Relaxed crystal structures

CaPd5Zn2 (I4/mmm), relaxed in r2SCAN:
{"group": "I4/mmm", "cell": {"a": 4.177, "c": 14.276}, "sites": [["Ca", "2a", 0, 0, 0], ["Pd", "2b", 0, 0, 0.5], ["Zn", "4e", 0, 0, 0.2505], ["Pd", "8g", 0, 0.5, 0.1427]]}

YPd5Cd2 (I4/mmm), relaxed in r2SCAN:
{"group": "I4/mmm", "cell": {"a": 4.207, "c": 15.497}, "sites": [["Y", "2a", 0, 0, 0], ["Pd", "2b", 0, 0, 0.5], ["Cd", "4e", 0, 0, 0.2522], ["Pd", "8g", 0, 0.5, 0.129]]}

LaPd5In2 (I4/mmm), relaxed in r2SCAN:
{"group": "I4/mmm", "cell": {"a": 4.335, "c": 15.475}, "sites": [["La", "2a", 0, 0, 0], ["Pd", "2b", 0, 0, 0.5], ["In", "4e", 0, 0, 0.2548], ["Pd", "8g", 0, 0.5, 0.1357]]}

LaPd5Hg2 (I4/mmm), relaxed in r2SCAN:
{"group": "I4/mmm", "cell": {"a": 4.283, "c": 15.853}, "sites": [["La", "2a", 0, 0, 0], ["Pd", "2b", 0, 0, 0.5], ["Hg", "4e", 0, 0, 0.2526], ["Pd", "8g", 0, 0.5, 0.1298]]}

MgPd4Cd3 (I4/mmm), relaxed in r2SCAN:
{"group": "I4/mmm", "cell": {"a": 4.271, "c": 14.571}, "sites": [["Mg", "2a", 0, 0, 0], ["Cd", "2b", 0, 0, 0.5], ["Cd", "4e", 0, 0, 0.25], ["Pd", "8g", 0, 0.5, 0.1224]]}

ThPd5Cd2 (P4/mmm), relaxed in r2SCAN:
{"group": "P4/mmm", "cell": {"a": 4.233, "c": 15.776}, "sites": [["Pd", "2f", 0, 0.5, 0], ["Th", "2g", 0, 0, 0.1333], ["Pd", "2h", 0.5, 0.5, 0.1298], ["Pd", "4i", 0, 0.5, 0.2592], ["Cd", "2g", 0, 0, 0.3827], ["Cd", "2h", 0.5, 0.5, 0.3802], ["Pd", "2e", 0, 0.5, 0.5]]}

ThPd5Cd2 (Pbam), relaxed in r2SCAN:
{"group": "Pbam", "cell": {"a": 5.889, "b": 11.296, "c": 4.369}, "sites": [["Th", "2a", 0, 0, 0], ["Pd", "2c", 0, 0.5, 0], ["Pd", "4g", 0.058, 0.242, 0], ["Pd", "4h", 0.2714, 0.3897, 0.5], ["Cd", "4h", 0.3174, 0.1483, 0.5]]}
